Computed properties of Cd2PbP2 (P-4m2)

This crystal was built from Mg2PbP2 (P-4m2; itself a randomly generated crystal) by replacing Mg by Cd.

How was it computed?
We optimised the atoms and lattice with plane-wave PBE in our DFT code, keeping the symmetry. For comparison we relaxed it with the machine-learned potential PET-MAD-S 1.6 and vdW-DF-cx (VASP).

Computing times, on virtual CPUs of a shared Intel Xeon (Granite Rapids) server
Method | k-points | One run
PBE (our DFT code) | 9×9×5 | 61 s on 1 CPU
vdW-DF-cx (VASP) | 9×9×5 | not given
SCAN (VASP) | 9×9×5 | not given
PET-MAD-S 1.6 | n/a | under 1 s on 1 CPU
One run is the wall time to compute the 5-atom cell from scratch, at fixed geometry with those k-points, plus any analysis of its bands, orbitals and charges, which differs between methods.

A machine-learned potential finds that this structure, once disturbed, distorts and gains at least 53 meV per atom. The density of states is a broadened average over interpolated bands, and can be 20% or more from the value at the Fermi level itself. The formation energy's elemental references include orthorhombic P.

Where are the atoms?
The crystal is tetragonal (P-4m2). Its primitive cell in extended XYZ format, in Å:
5
Lattice="3.9015 0 0 0 3.9015 0 0 0 7.8312" pbc="T T T"
Cd 0 1.951 1.098
Cd 1.951 0 6.734
P 1.951 0 1.656
P 0 1.951 6.175
Pb 0 0 3.916

What is known of its stability?
At 0 K, PBE finds no imaginary vibration at the zone centre, though PET-MAD-S 1.6 finds it unstable, with imaginary vibration in a supercell of 20 atoms (down to 103i cm⁻¹). In PBE it is unstable against its elements.

What does the calculation predict?
Property | PBE | PET-MAD-S 1.6 | vdW-DF-cx
Formation energy (eV/atom) | 0.124 | 0.073 | 0.143
Volume per atom (Å³) | 23.84 | 23.30 | 22.86
Bulk modulus (GPa) | 55 | 61 | n/a
Density of states at E_F (states/eV per atom) | 0.44 | n/a | 0.46
Shear modulus (GPa) | 12 | 14 | n/a
Highest phonon at Γ (cm⁻¹) | 206 | 221 | n/a

It has no band gap in PBE, and the states at the Fermi level are mainly P p.